Relaxed surfaces of AgInO2 (R-3m)

Miller indices refer to the conventional cell with roughly a = 3.3 Å, c = 18.9 Å. A slab's termination, or an adsorbate's site, needn't be the most stable one. Unless it was free, the lattice is the bulk crystal's, which may come from another functional.

A (01-12) slab (3 Ag, 3 In and 6 O atoms), relaxed in RPBE:
12
Lattice="3.3777 0 0 0 6.719 0 0 0 21.2344" pbc="T T F"
O 0 3.005 7.229
Ag 0 5.052 7.828
In 1.689 1.873 7.896
O 0 0.424 8.351
O 1.689 2.132 10.081
In 0 0.812 10.617
Ag 1.689 4.172 10.617
O 1.689 6.212 11.153
O 0 1.201 12.884
In 1.689 6.471 13.338
Ag 0 3.291 13.406
O 0 5.339 14.005

A (01-12) slab with H added as an adsorbate (6 Ag, 1 H, 6 In and 12 O atoms), relaxed in RPBE with the first 14 atoms held:
25
Lattice="-6.7554 0 0 -3.3777 -6.719 0 0 0 21.2344" pbc="T T F"
O -6.755 -3.714 5.979
O -3.378 -3.714 5.979
In -8.444 -4.846 6.646
In -5.067 -4.846 6.646
Ag -6.755 -1.667 6.578
Ag -3.378 -1.667 6.578
O -6.755 -6.295 7.101
O -3.378 -6.295 7.101
O -8.444 -4.587 8.831
O -5.067 -4.587 8.831
In -6.755 -5.907 9.367
In -3.378 -5.907 9.367
Ag -5.067 -2.547 9.367
Ag -1.689 -2.547 9.367
O -5.052 -0.508 9.997
O -1.703 -0.507 9.997
O -3.378 -5.398 11.593
O -6.757 -5.499 11.749
In -5.128 -0.074 12.14
In -1.629 -0.072 12.14
Ag -3.374 -3.357 12.161
Ag -6.758 -3.341 12.237
O -6.757 -1.255 12.88
O -3.377 -1.329 13.046
H -3.375 -1.42 14.018
